Relaxed structures: Cu on Ga2AsP(001)

The contact is strained to fit the semiconductor's face, in one or more orientations, and the learned potential PET-MAD chose the terminations. DFT then relaxed each cell, with the semiconductor's middle held.

A periodic cell with two interfaces (As30Cu119Ga60P24), relaxed in r2SCAN:
233
Lattice="3.9304 7.8615 0 -7.8608 7.8615 0 0.8876 4.2527 41.746" pbc="T T T"
As 0 1.965 1.39
As -3.93 5.896 1.39
As 0 5.896 1.39
As -3.93 9.827 1.39
As 0 9.827 1.39
As -3.93 13.758 1.39
Ga -1.965 5.896 2.83
Ga 1.965 5.896 2.83
Ga -5.896 9.827 2.83
Ga -1.965 9.827 2.83
Ga 1.965 9.827 2.83
Ga -1.965 13.758 2.83
P -1.965 3.931 4.172
P -5.896 7.862 4.172
P -1.965 7.862 4.172
P 1.965 7.862 4.172
P -5.896 11.792 4.172
P -1.965 11.792 4.172
Ga 0 3.931 5.513
Ga -3.93 7.862 5.513
Ga 0 7.862 5.513
Ga -3.93 11.792 5.513
Ga 0 11.792 5.513
Ga -3.93 15.723 5.513
As 0.001 9.826 6.948
As -0.001 1.965 6.953
As -3.928 5.897 6.951
As 0.003 5.898 6.951
As -3.93 9.828 6.954
As -3.929 13.758 6.957
Ga -1.961 5.9 8.389
Ga 1.964 5.898 8.397
Ga -5.897 9.831 8.393
Ga -1.96 9.826 8.39
Ga 1.961 9.831 8.39
Ga -1.959 13.762 8.395
P -1.963 3.938 9.732
P -5.885 7.868 9.74
P -1.964 7.861 9.735
P 1.959 7.87 9.735
P -5.907 11.794 9.742
P -1.945 11.79 9.731
Ga -3.919 11.782 11.047
Ga -0.018 3.932 11.096
Ga -3.917 7.867 11.091
Ga -0.006 7.858 11.08
Ga 0.018 11.808 11.085
Ga -3.93 15.751 11.064
As 0.022 9.831 12.532
As -3.905 9.851 12.54
As -3.934 13.759 12.475
As 0.018 1.96 12.565
As -3.955 5.91 12.565
As 0.001 5.899 12.559
Ga 2.017 5.638 13.975
Ga -1.977 5.93 14.03
Ga 1.966 9.582 14.019
Ga -5.853 9.873 14.042
Ga -1.927 10.063 14.003
Ga -2.041 13.923 14.008
Cu -2.862 11.458 15.922
Cu -5.497 11.912 15.86
Cu -2.204 15.645 15.872
Cu -0.166 4.542 16.017
Cu -3.574 7.282 15.995
Cu 3.047 8.238 15.966
Cu 0.579 8.681 16.016
Cu -0.389 10.995 16.002
Cu -3.84 13.786 15.982
Cu -2.674 4.96 16.113
Cu 1.482 6.388 16.139
Cu -1.075 6.859 16.085
Cu -4.524 9.619 16.093
Cu -7.095 10.085 16.108
Cu -1.987 9.121 16.154
Cu 2.159 10.568 16.16
Cu -1.299 13.312 16.158
Cu -4.074 12.268 18.008
Cu 1.246 4.875 18.11
Cu 0.318 7.202 18.133
Cu -4.771 8.105 18.08
Cu -0.58 9.503 18.139
Cu -3.167 9.985 18.14
Cu -5.69 10.451 18.142
Cu -1.535 11.816 18.137
Cu -2.485 14.15 18.137
Cu -4.973 14.6 18.126
Cu -3.383 16.436 18.07
Cu -0.363 3.044 18.151
Cu -1.284 5.347 18.163
Cu -2.242 7.666 18.161
Cu 1.945 9.043 18.161
Cu 0.98 11.372 18.157
Cu 0.085 13.676 18.155
Cu 1.021 3.428 20.217
Cu 0.104 5.734 20.212
Cu -2.454 6.197 20.213
Cu 1.718 7.581 20.202
Cu -0.83 8.041 20.207
Cu -3.392 8.512 20.199
Cu -5.921 8.972 20.167
Cu 3.338 9.436 20.207
Cu 0.785 9.899 20.216
Cu -1.762 10.352 20.192
Cu -4.305 10.83 20.207
Cu 2.403 11.746 20.208
Cu -0.153 12.213 20.229
Cu -2.699 12.673 20.174
Cu -5.213 13.13 20.166
Cu -1.079 14.524 20.202
Cu -3.614 14.996 20.219
Cu -0.142 4.256 22.273
Cu 1.492 6.096 22.269
Cu -1.067 6.565 22.274
Cu -3.623 7.029 22.264
Cu 3.089 7.96 22.287
Cu 0.555 8.415 22.268
Cu -1.998 8.875 22.265
Cu -4.543 9.335 22.267
Cu 2.167 10.266 22.279
Cu -0.386 10.731 22.273
Cu -2.92 11.189 22.267
Cu -5.457 11.656 22.276
Cu 1.241 12.579 22.277
Cu -1.322 13.044 22.282
Cu -3.84 13.497 22.271
Cu -2.23 15.354 22.281
Cu -3.139 17.656 22.27
Cu -1.301 5.089 24.346
Cu 0.329 6.937 24.326
Cu -2.24 7.398 24.321
Cu -0.613 9.252 24.338
Cu -3.16 9.711 24.344
Cu -5.691 10.169 24.338
Cu 3.565 10.632 24.326
Cu 0.995 11.108 24.337
Cu -1.548 11.563 24.349
Cu 0.069 13.415 24.345
Cu -4.991 14.336 24.348
Cu 1.242 4.625 24.358
Cu -4.779 7.85 24.355
Cu 1.93 8.794 24.368
Cu -4.074 12.017 24.367
Cu -2.472 13.882 24.382
Cu -3.391 16.186 24.373
Cu -0.855 7.758 26.35
Cu 0.085 5.467 26.414
Cu -2.469 5.927 26.392
Cu 1.726 7.289 26.417
Cu -3.401 8.227 26.387
Cu 3.311 9.158 26.443
Cu 0.767 9.639 26.415
Cu -1.772 10.082 26.422
Cu -6.837 10.987 26.409
Cu 2.411 11.447 26.359
Cu -0.181 11.935 26.401
Cu -2.689 12.398 26.439
Cu -5.233 12.853 26.423
Cu -1.993 16.545 26.409
Cu -4.328 10.534 26.456
Cu -1.085 14.226 26.48
Cu -3.64 14.712 26.495
Cu -0.181 3.956 28.436
Cu 0.49 8.123 28.359
Cu -1.973 8.578 28.431
Cu 1.293 12.282 28.352
Cu 1.462 5.81 28.522
Cu -1.078 6.279 28.489
Cu -4.546 9.019 28.542
Cu 2.136 9.976 28.536
Cu -0.374 10.445 28.533
Cu -2.933 10.886 28.476
Cu -5.46 11.378 28.55
Cu -3.857 13.205 28.525
Cu 0.328 14.592 28.511
Cu -2.213 15.059 28.537
Cu -3.127 17.375 28.477
Cu -1.276 12.711 28.655
Cu -4.817 15.559 28.652
Ga 1.049 4.264 30.503
Ga -3.161 8.191 30.502
Ga 1.383 8.192 30.535
Ga 0.425 12.097 30.523
Ga -2.841 12.16 30.558
Ga -3.252 16.035 30.553
As 0.917 6.232 31.974
As 0.88 10.145 31.972
As -3.047 10.152 31.981
As -3.052 14.092 32.041
As 0.842 14.07 31.964
As -3.054 18.029 31.987
Ga -1.087 6.219 33.405
Ga -5.014 10.148 33.442
Ga -1.078 10.105 33.445
Ga 2.839 10.201 33.447
Ga -5.024 14.069 33.482
Ga -1.073 14.094 33.477
P -1.083 8.16 34.79
P 2.85 8.205 34.784
P -5.01 12.103 34.803
P -1.077 12.097 34.782
P 2.854 12.142 34.793
P -1.077 16.056 34.803
Ga 0.888 4.253 36.136
Ga -3.043 8.183 36.136
Ga 0.888 8.183 36.136
Ga -3.043 12.114 36.136
Ga 0.888 12.114 36.136
Ga -3.043 16.045 36.136
As 0.888 6.218 37.575
As -3.043 10.149 37.575
As 0.888 10.149 37.575
As -3.043 14.079 37.575
As 0.888 14.079 37.575
As -3.043 18.01 37.575
Ga -1.078 6.218 39.015
Ga -5.008 10.149 39.015
Ga -1.078 10.149 39.015
Ga 2.853 10.149 39.015
Ga -5.008 14.079 39.015
Ga -1.078 14.079 39.015
P -1.078 8.183 40.356
P 2.853 8.183 40.356
P -5.008 12.114 40.356
P -1.078 12.114 40.356
P 2.853 12.114 40.356
P -1.078 16.045 40.356
Ga 0.888 4.253 41.697
Ga -3.043 8.183 41.697
Ga 0.888 8.183 41.697
Ga -3.043 12.114 41.697
Ga 0.888 12.114 41.697
Ga -3.043 16.045 41.697

A periodic cell with two interfaces (As20Cu79Ga36P18), relaxed in r2SCAN:
153
Lattice="7.8608 0 0 0 7.8615 0 3.4963 -2.7547 40.4551" pbc="T T T"
As 3.93 1.965 1.39
As 7.861 1.965 1.39
As 3.93 5.896 1.39
As 7.861 5.896 1.39
Ga 1.965 1.965 2.83
Ga 5.896 1.965 2.83
Ga 1.965 5.896 2.83
Ga 5.896 5.896 2.83
P 1.965 0 4.172
P 5.896 0 4.172
P 1.965 3.931 4.172
P 5.896 3.931 4.172
Ga 3.93 0 5.513
Ga 7.861 0 5.513
Ga 3.93 3.931 5.513
Ga 7.861 3.931 5.513
As 3.93 1.966 6.943
As 7.861 5.897 6.942
As 7.86 1.966 6.962
As 3.93 5.898 6.963
Ga 1.982 1.97 8.395
Ga 5.879 1.968 8.395
Ga 1.948 5.9 8.395
Ga 5.913 5.901 8.394
P 1.963 0.005 9.737
P 5.895 0.004 9.742
P 1.965 3.935 9.739
P 5.894 3.936 9.734
Ga 3.926 -0.084 11.079
Ga 7.863 0.095 11.084
Ga 7.857 3.846 11.074
Ga 3.933 4.027 11.078
As 3.925 1.974 12.442
As 7.859 5.898 12.444
As 7.858 1.979 12.75
As 3.929 5.904 12.75
Cu 5.76 1.355 13.874
Cu 2.094 2.581 13.889
Cu 1.834 5.285 13.873
Cu 6.026 6.514 13.884
Cu 8.567 -0.178 13.965
Cu 3.197 0.194 13.963
Cu 4.633 3.75 13.972
Cu 7.125 4.124 13.965
Cu 3.919 1.967 15.675
Cu 7.852 5.902 15.671
Cu 4.741 -0.381 15.775
Cu 7.029 0.388 15.781
Cu 1.561 1.161 15.829
Cu 6.276 2.776 15.823
Cu 8.669 3.551 15.778
Cu 3.098 4.319 15.784
Cu 5.492 5.095 15.828
Cu 2.347 6.708 15.824
Cu 6.282 -1.19 17.61
Cu 8.614 -0.399 17.616
Cu 3.156 0.405 17.612
Cu 5.488 1.196 17.612
Cu 7.85 1.968 17.616
Cu 2.35 2.742 17.61
Cu 4.684 3.532 17.613
Cu 7.086 4.335 17.611
Cu 1.556 5.127 17.614
Cu 3.919 5.898 17.615
Cu 2.347 -1.164 19.464
Cu 4.715 -0.395 19.458
Cu 7.055 0.397 19.46
Cu 9.423 1.171 19.468
Cu 3.918 1.965 19.476
Cu 6.276 2.766 19.465
Cu 8.646 3.538 19.461
Cu 3.127 4.327 19.46
Cu 5.494 5.101 19.468
Cu 7.847 5.896 19.477
Cu 6.277 -1.182 21.323
Cu 8.629 -0.395 21.322
Cu 3.139 0.391 21.328
Cu 5.491 1.179 21.313
Cu 7.846 1.968 21.31
Cu 2.351 2.749 21.32
Cu 4.7 3.538 21.328
Cu 7.071 4.323 21.331
Cu 9.423 5.112 21.314
Cu 3.916 5.9 21.305
Cu 2.343 -1.177 23.186
Cu 4.704 -0.404 23.188
Cu 7.059 0.389 23.178
Cu 9.419 1.169 23.166
Cu 3.916 1.956 23.189
Cu 6.27 2.755 23.182
Cu 8.647 3.529 23.18
Cu 3.137 4.331 23.179
Cu 5.49 5.113 23.17
Cu 7.851 5.894 23.193
Cu 5.477 1.17 25.003
Cu 7.878 1.96 25.035
Cu 2.368 2.718 25.044
Cu 4.69 3.565 25.043
Cu 7.047 4.312 25.035
Cu 9.431 5.102 25.013
Cu 6.275 -1.204 25.07
Cu 8.619 -0.377 25.058
Cu 3.091 0.367 25.071
Cu 3.941 5.905 25.071
Cu 6.297 2.762 26.8
Cu 8.659 3.476 26.822
Cu 2.335 -1.18 26.89
Cu 4.69 -0.408 26.891
Cu 7.081 0.396 26.863
Cu 3.86 1.932 26.862
Cu 3.187 4.303 26.895
Cu 7.8 5.911 26.854
Cu 5.497 5.14 27.113
Cu 9.398 1.136 27.168
P 9.334 5.056 28.288
P 5.51 1.169 28.359
Cu 4.944 3.395 28.722
Ga 7.891 1.132 29.189
Ga 2.98 1.212 29.173
Ga 7.022 5.055 29.176
Ga 3.624 5.288 29.277
As 7.422 -0.833 30.66
As 3.493 -0.666 30.728
As 7.432 3.094 30.674
As 3.469 3.155 30.737
Ga 9.365 -0.847 32.138
Ga 5.493 -0.734 32.142
Ga 5.47 3.081 32.152
Ga 9.338 3.188 32.178
P 5.467 1.171 33.536
P 9.385 1.165 33.472
P 5.463 5.108 33.46
P 9.393 5.111 33.534
Ga 3.496 1.176 34.845
Ga 7.427 1.176 34.845
Ga 3.496 5.107 34.845
Ga 7.427 5.107 34.845
As 3.496 -0.789 36.284
As 7.427 -0.789 36.284
As 3.496 3.141 36.284
As 7.427 3.141 36.284
Ga 5.462 -0.789 37.724
Ga 9.392 -0.789 37.724
Ga 5.462 3.141 37.724
Ga 9.392 3.141 37.724
P 5.462 1.176 39.066
P 9.392 1.176 39.066
P 5.462 5.107 39.066
P 9.392 5.107 39.066
Ga 3.496 1.176 40.407
Ga 7.427 1.176 40.407
Ga 3.496 5.107 40.407
Ga 7.427 5.107 40.407

A periodic cell with two interfaces (As20Cu74Ga34P16), relaxed in r2SCAN:
144
Lattice="7.8608 0 0 0 7.8615 0 0.0017 0.4727 38.382" pbc="T T T"
As 0 1.965 1.39
As 3.93 1.965 1.39
As 0 5.896 1.39
As 3.93 5.896 1.39
Ga 1.965 1.965 2.83
Ga 5.896 1.965 2.83
Ga 1.965 5.896 2.83
Ga 5.896 5.896 2.83
P 1.965 3.931 4.172
P 5.896 3.931 4.172
P 1.965 7.862 4.172
P 5.896 7.861 4.172
Ga 0 3.931 5.513
Ga 3.93 3.931 5.513
Ga 0 7.861 5.513
Ga 3.93 7.862 5.513
As 0.018 5.899 6.949
As 3.911 5.899 6.949
As 0.015 1.965 6.965
As 3.914 1.965 6.965
Ga 5.895 5.921 8.348
Ga 5.895 1.956 8.382
Ga 1.964 5.899 8.429
Ga 1.965 1.969 8.455
P 5.894 3.961 9.663
P 5.894 7.85 9.72
P 1.964 3.952 9.819
P 1.964 7.846 9.812
Ga 4.014 3.954 11.11
Ga 7.775 3.954 11.11
Ga 3.96 7.86 11.128
Ga 7.828 7.859 11.128
As 4.18 1.982 12.541
As 7.612 1.982 12.541
As 4.274 5.896 12.675
As 7.519 5.895 12.675
Cu 1.966 2.91 12.964
Cu 1.966 5.725 12.966
Cu 5.896 1.847 14.312
Cu 5.897 4.482 14.405
Cu 5.897 7.015 14.401
Cu 0.63 4.381 14.563
Cu 3.302 4.381 14.563
Cu 0.66 7.078 14.607
Cu 3.273 7.079 14.607
Cu 0.668 1.765 14.692
Cu 3.265 1.765 14.692
Cu 4.666 0.469 16.211
Cu 7.128 0.469 16.211
Cu 4.656 3.131 16.2
Cu 7.137 3.131 16.201
Cu 1.967 5.714 16.247
Cu 4.622 5.724 16.223
Cu 7.172 5.724 16.224
Cu 1.966 0.449 16.296
Cu 1.966 3.15 16.271
Cu 0.63 1.801 17.885
Cu 3.304 1.801 17.885
Cu 5.897 1.809 17.937
Cu 0.629 4.42 17.918
Cu 3.304 4.42 17.917
Cu 5.897 4.422 17.946
Cu 0.636 7.019 17.924
Cu 3.297 7.019 17.924
Cu 5.897 7.019 17.949
Cu 1.967 0.493 19.565
Cu 4.576 0.487 19.597
Cu 7.218 0.487 19.597
Cu 1.967 3.112 19.586
Cu 4.581 3.111 19.622
Cu 7.213 3.111 19.622
Cu 1.967 5.703 19.611
Cu 4.587 5.71 19.642
Cu 7.208 5.71 19.642
Cu 0.666 1.799 21.285
Cu 3.268 1.799 21.285
Cu 5.897 1.783 21.276
Cu 0.666 4.41 21.345
Cu 3.268 4.41 21.345
Cu 5.897 4.408 21.331
Cu 0.666 7.022 21.292
Cu 3.268 7.022 21.292
Cu 5.897 7.041 21.285
Cu 1.967 0.476 22.947
Cu 4.597 0.479 22.952
Cu 7.197 0.479 22.953
Cu 1.967 3.077 23.018
Cu 4.622 3.069 22.998
Cu 7.172 3.069 22.998
Cu 1.967 5.736 23.03
Cu 4.623 5.744 23.004
Cu 7.171 5.744 23.004
Cu 0.589 4.399 24.635
Cu 3.345 4.399 24.635
Cu 0.622 1.733 24.664
Cu 3.311 1.733 24.664
Cu 5.897 4.399 24.724
Cu 0.62 7.08 24.664
Cu 3.314 7.08 24.665
Cu 5.897 1.692 24.756
Cu 5.897 7.112 24.758
Cu 1.967 3.081 26.199
Cu 1.967 5.72 26.195
Cu 1.967 0.47 26.323
Cu 4.6 5.763 26.349
Cu 7.195 5.763 26.349
Cu 4.603 3.037 26.352
Cu 7.192 3.037 26.352
Cu 4.5 0.472 26.634
Cu 7.294 0.472 26.634
Ga 0.649 4.397 27.936
Ga 3.284 4.397 27.936
As 3.994 2.119 28.572
As 7.8 2.118 28.572
As 3.994 6.674 28.569
As 7.801 6.674 28.57
Ga 1.967 2.348 30.024
Ga 1.967 6.444 30.023
Ga 5.897 2.419 30.097
Ga 5.897 6.38 30.096
P 1.967 4.398 31.353
P 5.897 4.4 31.409
P 1.967 0.467 31.462
P 5.897 0.469 31.462
Ga 0.002 0.473 32.772
Ga 3.932 0.473 32.772
Ga 0.002 4.403 32.772
Ga 3.932 4.403 32.772
As 0.002 2.438 34.211
As 3.932 2.438 34.211
As 0.002 6.369 34.211
As 3.932 6.369 34.211
Ga 1.967 2.438 35.651
Ga 5.897 2.438 35.651
Ga 1.967 6.369 35.651
Ga 5.897 6.369 35.651
P 1.967 0.473 36.992
P 5.897 0.473 36.992
P 1.967 4.403 36.992
P 5.897 4.403 36.992
Ga 0.002 0.473 38.333
Ga 3.932 0.473 38.333
Ga 0.002 4.403 38.333
Ga 3.932 4.403 38.333

A periodic cell with two interfaces (As25Cu89Ga45P25), relaxed in r2SCAN:
184
Lattice="-7.8608 3.9307 0 -3.9304 -7.8615 0 -3.4817 -2.3023 39.6167" pbc="T T T"
As -7.861 -5.896 1.39
As -3.93 -5.896 1.39
As -7.861 -1.965 1.39
As -3.93 -1.965 1.39
As -7.861 1.965 1.39
Ga -5.896 -5.896 2.83
Ga -9.826 -1.965 2.83
Ga -5.896 -1.965 2.83
Ga -1.965 -1.965 2.83
Ga -5.896 1.965 2.83
P -9.826 -3.931 4.172
P -5.896 -3.931 4.172
P -9.826 0 4.172
P -5.896 0 4.172
P -1.965 0 4.172
Ga -11.791 -3.931 5.513
Ga -7.861 -3.931 5.513
Ga -3.93 -3.931 5.513
Ga -7.861 0 5.513
Ga -3.93 0 5.513
As -3.938 -5.893 6.945
As -7.856 -1.966 6.946
As -3.938 -1.966 6.947
As -7.858 1.962 6.947
As -7.867 -5.895 6.966
Ga -5.89 -5.868 8.402
Ga -9.829 -1.991 8.371
Ga -5.898 -1.967 8.394
Ga -1.967 -1.947 8.374
Ga -5.912 1.937 8.412
P -5.887 -7.838 9.719
P -9.85 -3.95 9.732
P -9.828 -0.007 9.677
P -5.922 -3.902 9.771
P -5.879 -0.036 9.774
Ga -3.907 -3.84 11.035
Ga -7.892 -0.104 11.043
Ga -7.911 -3.998 11.112
Ga -11.806 -3.92 11.104
Ga -3.886 0.058 11.109
As -4.056 -5.776 12.511
As -8.276 -2.032 12.548
As -3.523 -1.918 12.536
As -7.794 1.858 12.477
As -7.859 -5.903 12.734
Cu -6.044 -5.014 14.109
Cu -10.127 -1.826 14.134
Cu -5.7 0.996 14.112
Cu -9.544 1.767 14.131
Cu -6.856 -7.723 14.275
Cu -8.914 -4.143 14.28
Cu -3.832 -3.662 14.269
Cu -6.898 -2.681 14.346
Cu -4.923 -1.35 14.345
Cu -7.949 -0.325 14.284
Cu -4.55 -6.907 14.476
Cu -11.179 -5.048 14.499
Cu -9.83 -0.041 16.033
Cu -8.594 -2.152 16.11
Cu -3.215 -1.867 16.112
Cu -4.062 -5.199 16.16
Cu -12.918 -4.585 16.191
Cu -7.404 -4.303 16.213
Cu -10.671 -3.388 16.181
Cu -5.329 -3.123 16.157
Cu -6.473 -0.919 16.174
Cu -4.402 0.271 16.219
Cu -7.727 1.158 16.198
Cu -6.217 -6.389 16.25
Cu -9.507 -5.508 16.261
Cu -4.521 -6.842 18.047
Cu -11.202 -5.042 18.044
Cu -3.628 -3.526 17.996
Cu -6.956 -2.61 18.031
Cu -10.27 -1.709 18.007
Cu -4.837 -1.432 18.037
Cu -8.17 -0.514 18.012
Cu -9.393 1.606 18.022
Cu -6.67 -8.069 18.059
Cu -7.863 -5.941 18.073
Cu -5.739 -4.741 18.062
Cu -9.055 -3.814 18.063
Cu -6.053 0.707 18.075
Cu -8.316 -7.614 19.919
Cu -6.201 -6.39 19.92
Cu -9.516 -5.482 19.918
Cu -4.077 -5.177 19.907
Cu -12.849 -4.58 19.878
Cu -7.401 -4.272 19.933
Cu -10.727 -3.374 19.901
Cu -5.298 -3.078 19.898
Cu -8.613 -2.169 19.91
Cu -3.181 -1.866 19.9
Cu -6.503 -0.962 19.904
Cu -9.835 -0.058 19.862
Cu -7.713 1.145 19.896
Cu -11.174 -5.053 21.737
Cu -3.639 -3.51 21.744
Cu -8.167 -0.51 21.742
Cu -9.369 1.615 21.72
Cu -6.645 -8.052 21.751
Cu -7.859 -5.937 21.797
Cu -5.751 -4.717 21.809
Cu -9.054 -3.841 21.808
Cu -12.395 -2.9 21.75
Cu -6.95 -2.623 21.802
Cu -10.274 -1.721 21.751
Cu -4.854 -1.413 21.776
Cu -6.03 0.706 21.78
Cu -12.847 -4.602 23.534
Cu -9.816 -0.024 23.53
Cu -8.26 -7.624 23.634
Cu -6.183 -6.377 23.641
Cu -4.076 -5.118 23.611
Cu -10.726 -3.433 23.599
Cu -8.619 -2.18 23.64
Cu -3.147 -1.839 23.589
Cu -6.546 -0.93 23.631
Cu -7.728 1.145 23.586
Cu -9.511 -5.517 23.698
Cu -5.292 -3.036 23.697
Cu -7.4 -4.276 23.79
Cu -12.332 -2.948 25.304
Cu -10.322 -1.673 25.303
Cu -10.047 -7.245 25.448
Cu -4.761 -1.313 25.446
Cu -7.679 -6.174 25.581
Cu -11.558 -5.281 25.563
Cu -3.25 -3.282 25.557
Cu -7.132 -2.363 25.59
Cu -6.314 -8.383 25.721
Cu -5.555 -4.553 25.686
Cu -9.242 -3.989 25.685
Cu -8.499 -0.149 25.735
P -9.384 1.63 26.934
P -5.618 -6.36 27.107
P -9.466 -5.836 27.073
P -5.353 -2.708 27.082
P -9.191 -2.179 27.113
Ga -11.406 -6.187 28.419
Ga -11.339 -2.303 28.36
Ga -3.42 -2.35 28.425
Ga -7.543 -6.208 28.475
Ga -7.272 -2.332 28.48
As -7.451 -8.218 29.85
As -7.37 -0.317 29.847
As -7.41 -4.271 29.932
As -11.357 -4.237 29.874
As -11.323 -0.37 29.877
Ga -9.377 -8.197 31.331
Ga -13.33 -4.251 31.296
Ga -9.398 -4.262 31.331
Ga -5.424 -4.275 31.331
Ga -9.35 -0.354 31.296
P -13.307 -6.233 32.641
P -9.377 -6.232 32.67
P -5.449 -6.238 32.669
P -9.373 -2.298 32.669
P -5.446 -2.303 32.668
Ga -11.343 -6.233 34.007
Ga -7.412 -6.233 34.007
Ga -11.343 -2.302 34.007
Ga -7.412 -2.302 34.007
Ga -3.482 -2.302 34.007
As -7.412 -8.198 35.446
As -11.343 -4.268 35.446
As -7.412 -4.268 35.446
As -11.343 -0.337 35.446
As -7.412 -0.337 35.446
Ga -9.377 -8.198 36.885
Ga -13.308 -4.268 36.885
Ga -9.377 -4.268 36.885
Ga -5.447 -4.268 36.885
Ga -9.377 -0.337 36.885
P -13.308 -6.233 38.227
P -9.377 -6.233 38.227
P -5.447 -6.233 38.227
P -9.377 -2.302 38.227
P -5.447 -2.302 38.227
Ga -11.343 -6.233 39.568
Ga -7.412 -6.233 39.568
Ga -11.343 -2.302 39.568
Ga -7.412 -2.302 39.568
Ga -3.482 -2.302 39.568
